Relaxed surfaces of Te2La3Ge (P-3m1)

Miller indices refer to the conventional cell with roughly a = 4.5 Å, c = 22.6 Å. A slab's termination, or an adsorbate's site, needn't be the most stable one. Unless it was free, the lattice is the bulk crystal's, which may come from another functional.

A (01-14) slab with O added as an adsorbate (12 Ge, 36 La, 1 O and 24 Te atoms), relaxed in RPBE with the first 46 atoms held:
73
Lattice="9.1275 0 0 0 27.7445 0 0 0 22.4826" pbc="T T F"
Te 2.282 7.096 6.504
Te 6.846 7.096 6.504
Te 2.282 2.461 6.583
Te 6.846 2.461 6.583
Te 2.282 11.769 6.591
Te 6.846 11.769 6.591
Te 2.282 20.977 6.625
Te 6.846 20.977 6.625
La 0 14.303 6.812
La 4.564 14.303 6.812
La 0 23.472 6.807
La 4.564 23.472 6.807
La 0 4.789 6.894
La 4.564 4.789 6.894
La 0 9.427 6.922
La 4.564 9.427 6.922
Ge 2.282 16.323 6.87
Ge 6.846 16.323 6.87
Ge 2.282 25.534 6.867
Ge 6.846 25.534 6.867
La 0 18.492 6.974
La 4.564 18.492 6.974
La 0 27.648 6.955
La 4.564 27.648 6.955
La 2.282 7.085 9.946
La 6.846 7.085 9.946
La 2.282 16.538 9.949
La 6.846 16.538 9.949
La 2.282 25.706 9.945
La 6.846 25.706 9.945
Ge 0 0.1 9.977
Ge 4.564 0.1 9.977
Te 0 4.699 10.007
Te 4.564 4.699 10.007
Te 0 9.368 9.991
Te 4.564 9.368 9.991
La 2.282 11.651 10.037
La 6.846 11.651 10.037
Te 0 14.037 9.975
Te 4.564 14.037 9.975
Ge 0 18.636 10.006
Ge 4.564 18.636 10.006
La 2.282 20.775 10.037
La 6.846 20.775 10.037
Te 0 23.24 9.991
Te 4.564 23.24 9.991
La 2.282 2.181 10.033
La 6.846 2.178 10.034
La 0.015 0.183 13.011
La 4.549 0.183 13.011
La 0.012 18.89 13.028
La 4.551 18.89 13.028
Ge 2.282 2.336 13.104
Ge 6.846 2.292 13.102
Te 2.282 6.52 13.097
La 4.64 14.139 13.083
La 9.051 14.139 13.083
Ge 2.282 20.985 13.112
Ge 6.846 20.974 13.11
La 4.621 4.315 13.181
La 9.07 4.315 13.181
Te 2.282 12.09 13.249
La 4.567 23.026 13.175
La 9.124 23.026 13.175
Te 6.846 7.009 13.365
La 0.421 9.258 13.38
La 4.142 9.258 13.38
Te 6.846 11.687 13.45
Te 2.282 16.38 13.398
Te 2.282 25.476 13.37
Te 6.846 25.487 13.364
Te 6.846 16.444 13.469
O 2.282 9.291 14.472

A (01-14) slab with O added as an adsorbate (12 Ge, 36 La, 1 O and 24 Te atoms), relaxed in RPBE with the first 46 atoms held:
73
Lattice="9.1275 0 0 0 27.7445 0 0 0 22.4826" pbc="T T F"
Te 2.282 7.096 6.504
Te 6.846 7.096 6.504
Te 2.282 2.461 6.583
Te 6.846 2.461 6.583
Te 2.282 11.769 6.591
Te 6.846 11.769 6.591
Te 2.282 20.977 6.625
Te 6.846 20.977 6.625
La 0 14.303 6.812
La 4.564 14.303 6.812
La 0 23.472 6.807
La 4.564 23.472 6.807
La 0 4.789 6.894
La 4.564 4.789 6.894
La 0 9.427 6.922
La 4.564 9.427 6.922
Ge 2.282 16.323 6.87
Ge 6.846 16.323 6.87
Ge 2.282 25.534 6.867
Ge 6.846 25.534 6.867
La 0 18.492 6.974
La 4.564 18.492 6.974
La 0 27.648 6.955
La 4.564 27.648 6.955
La 2.282 7.085 9.946
La 6.846 7.085 9.946
La 2.282 16.538 9.949
La 6.846 16.538 9.949
La 2.282 25.706 9.945
La 6.846 25.706 9.945
Ge 0 0.1 9.977
Ge 4.564 0.1 9.977
Te 0 4.699 10.007
Te 4.564 4.699 10.007
Te 0 9.368 9.991
Te 4.564 9.368 9.991
La 2.282 11.651 10.037
La 6.846 11.651 10.037
Te 0 14.037 9.975
Te 4.564 14.037 9.975
Ge 0 18.636 10.006
Ge 4.564 18.636 10.006
La 2.282 20.775 10.037
La 6.846 20.775 10.037
Te 0 23.24 9.991
Te 4.564 23.24 9.991
La 2.261 2.177 9.968
La 6.84 2.195 10.007
La 4.637 0.121 13.002
Ge 6.657 2.408 13.006
La 0.004 18.827 13.027
La 4.569 18.825 13.025
La 0.034 0.361 13.112
Ge 2.509 2.378 13.125
La 0.015 9.331 13.059
La 4.563 9.304 13.057
La 0.004 13.949 13.088
La 4.57 13.952 13.087
Ge 2.292 20.934 13.118
Ge 6.849 20.936 13.116
La 4.639 4.57 13.151
La 0.011 22.986 13.18
La 4.568 22.997 13.178
La 0.012 4.248 13.277
Te 2.259 6.966 13.393
Te 6.893 6.994 13.404
Te 2.285 16.27 13.398
Te 6.853 16.271 13.4
Te 2.276 25.49 13.362
Te 6.886 25.473 13.389
Te 2.293 11.649 13.48
Te 6.846 11.646 13.475
O 0.754 2.309 14.115

A (01-14) slab with OH added as an adsorbate (12 Ge, 1 H, 36 La, 1 O and 24 Te atoms), relaxed in RPBE with the first 46 atoms held:
74
Lattice="9.1275 0 0 0 27.7445 0 0 0 22.4826" pbc="T T F"
Te 2.282 7.096 6.504
Te 6.846 7.096 6.504
Te 2.282 2.461 6.583
Te 6.846 2.461 6.583
Te 2.282 11.769 6.591
Te 6.846 11.769 6.591
Te 2.282 20.977 6.625
Te 6.846 20.977 6.625
La 0 14.303 6.812
La 4.564 14.303 6.812
La 0 23.472 6.807
La 4.564 23.472 6.807
La 0 4.789 6.894
La 4.564 4.789 6.894
La 0 9.427 6.922
La 4.564 9.427 6.922
Ge 2.282 16.323 6.87
Ge 6.846 16.323 6.87
Ge 2.282 25.534 6.867
Ge 6.846 25.534 6.867
La 0 18.492 6.974
La 4.564 18.492 6.974
La 0 27.648 6.955
La 4.564 27.648 6.955
La 2.282 7.085 9.946
La 6.846 7.085 9.946
La 2.282 16.538 9.949
La 6.846 16.538 9.949
La 2.282 25.706 9.945
La 6.846 25.706 9.945
Ge 0 0.1 9.977
Ge 4.564 0.1 9.977
Te 0 4.699 10.007
Te 4.564 4.699 10.007
Te 0 9.368 9.991
Te 4.564 9.368 9.991
La 2.282 11.651 10.037
La 6.846 11.651 10.037
Te 0 14.037 9.975
Te 4.564 14.037 9.975
Ge 0 18.636 10.006
Ge 4.564 18.636 10.006
La 2.282 20.775 10.037
La 6.846 20.775 10.037
Te 0 23.24 9.991
Te 4.564 23.24 9.991
La 2.283 2.194 10.034
La 6.845 2.194 10.034
La 0 0.244 13.008
La 4.564 0.244 13.01
La 4.564 9.244 13.045
La 0 18.861 13.03
La 4.564 18.867 13.027
Ge 2.283 2.408 13.106
Ge 6.845 2.408 13.106
La 0 9.278 13.054
La 4.564 13.978 13.094
Ge 2.277 20.972 13.112
Ge 6.85 20.972 13.112
La 0 4.416 13.176
La 4.564 4.424 13.17
La 0 23.029 13.176
La 4.564 23.028 13.177
Te 2.272 6.942 13.399
Te 6.856 6.942 13.399
Te 2.316 11.611 13.417
Te 6.812 11.611 13.417
Te 2.338 16.342 13.354
Te 6.789 16.342 13.354
Te 2.282 25.513 13.359
Te 6.845 25.513 13.359
La 0 14.019 13.621
O 0 13.984 15.724
H 0 13.968 16.691

A (01-14) slab with OH added as an adsorbate (12 Ge, 1 H, 36 La, 1 O and 24 Te atoms), relaxed in RPBE with the first 46 atoms held:
74
Lattice="9.1275 0 0 0 27.7445 0 0 0 22.4826" pbc="T T F"
Te 2.282 7.096 6.504
Te 6.846 7.096 6.504
Te 2.282 2.461 6.583
Te 6.846 2.461 6.583
Te 2.282 11.769 6.591
Te 6.846 11.769 6.591
Te 2.282 20.977 6.625
Te 6.846 20.977 6.625
La 0 14.303 6.812
La 4.564 14.303 6.812
La 0 23.472 6.807
La 4.564 23.472 6.807
La 0 4.789 6.894
La 4.564 4.789 6.894
La 0 9.427 6.922
La 4.564 9.427 6.922
Ge 2.282 16.323 6.87
Ge 6.846 16.323 6.87
Ge 2.282 25.534 6.867
Ge 6.846 25.534 6.867
La 0 18.492 6.974
La 4.564 18.492 6.974
La 0 27.648 6.955
La 4.564 27.648 6.955
La 2.282 7.085 9.946
La 6.846 7.085 9.946
La 2.282 16.538 9.949
La 6.846 16.538 9.949
La 2.282 25.706 9.945
La 6.846 25.706 9.945
Ge 0 0.1 9.977
Ge 4.564 0.1 9.977
Te 0 4.699 10.007
Te 4.564 4.699 10.007
Te 0 9.368 9.991
Te 4.564 9.368 9.991
La 2.282 11.651 10.037
La 6.846 11.651 10.037
Te 0 14.037 9.975
Te 4.564 14.037 9.975
Ge 0 18.636 10.006
Ge 4.564 18.636 10.006
La 2.282 20.775 10.037
La 6.846 20.775 10.037
Te 0 23.24 9.991
Te 4.564 23.24 9.991
La 2.282 2.187 10.03
La 6.846 2.183 10.033
La 0.012 0.203 13.009
La 4.552 0.203 13.009
La 0.012 18.878 13.027
La 4.551 18.878 13.027
Ge 6.846 2.33 13.106
Ge 2.282 2.366 13.106
Te 2.282 6.624 13.149
La 4.645 14.098 13.08
La 9.047 14.098 13.08
Ge 2.282 20.978 13.115
Ge 6.846 20.968 13.113
La 4.609 4.348 13.173
La 9.082 4.348 13.173
La 0.318 9.257 13.23
La 4.246 9.257 13.23
La 4.567 23.024 13.174
La 9.124 23.024 13.174
Te 2.282 12.013 13.286
Te 6.846 7.057 13.369
Te 2.282 16.344 13.391
Te 2.282 25.487 13.367
Te 6.846 25.497 13.362
Te 6.846 11.624 13.455
Te 6.846 16.412 13.461
O 2.282 9.261 14.762
H 2.282 10.094 15.27

A (01-14) slab (12 Ge, 36 La and 24 Te atoms), relaxed in RPBE with the first 46 atoms held:
72
Lattice="9.1275 0 0 0 27.7445 0 0 0 22.4826" pbc="T T F"
Te 2.282 7.096 6.504
Te 6.846 7.096 6.504
Te 2.282 2.461 6.583
Te 6.846 2.461 6.583
Te 2.282 11.769 6.591
Te 6.846 11.769 6.591
Te 2.282 20.977 6.625
Te 6.846 20.977 6.625
La 0 14.303 6.812
La 4.564 14.303 6.812
La 0 23.472 6.807
La 4.564 23.472 6.807
La 0 4.789 6.894
La 4.564 4.789 6.894
La 0 9.427 6.922
La 4.564 9.427 6.922
Ge 2.282 16.323 6.87
Ge 6.846 16.323 6.87
Ge 2.282 25.534 6.867
Ge 6.846 25.534 6.867
La 0 18.492 6.974
La 4.564 18.492 6.974
La 0 27.648 6.955
La 4.564 27.648 6.955
La 2.282 7.085 9.946
La 6.846 7.085 9.946
La 2.282 16.538 9.949
La 6.846 16.538 9.949
La 2.282 25.706 9.945
La 6.846 25.706 9.945
Ge 0 0.1 9.977
Ge 4.564 0.1 9.977
Te 0 4.699 10.007
Te 4.564 4.699 10.007
Te 0 9.368 9.991
Te 4.564 9.368 9.991
La 2.282 11.651 10.037
La 6.846 11.651 10.037
Te 0 14.037 9.975
Te 4.564 14.037 9.975
Ge 0 18.636 10.006
Ge 4.564 18.636 10.006
La 2.282 20.775 10.037
La 6.846 20.775 10.037
Te 0 23.24 9.991
Te 4.564 23.24 9.991
La 2.282 2.196 10.034
La 6.846 2.196 10.034
La 0 0.245 13.008
La 4.564 0.245 13.008
La 0 18.836 13.027
La 4.564 18.836 13.027
Ge 2.282 2.415 13.11
Ge 6.846 2.415 13.11
La 0 9.302 13.056
La 4.564 9.302 13.056
La 0 13.95 13.09
La 4.564 13.949 13.088
Ge 2.282 20.945 13.117
Ge 6.846 20.945 13.117
La 0 4.43 13.172
La 4.564 4.429 13.171
La 0 23.01 13.176
La 4.564 23.009 13.176
Te 2.282 6.967 13.393
Te 6.846 6.967 13.393
Te 2.282 16.271 13.401
Te 6.846 16.271 13.401
Te 2.282 25.504 13.357
Te 6.846 25.504 13.357
Te 2.282 11.641 13.479
Te 6.846 11.641 13.479
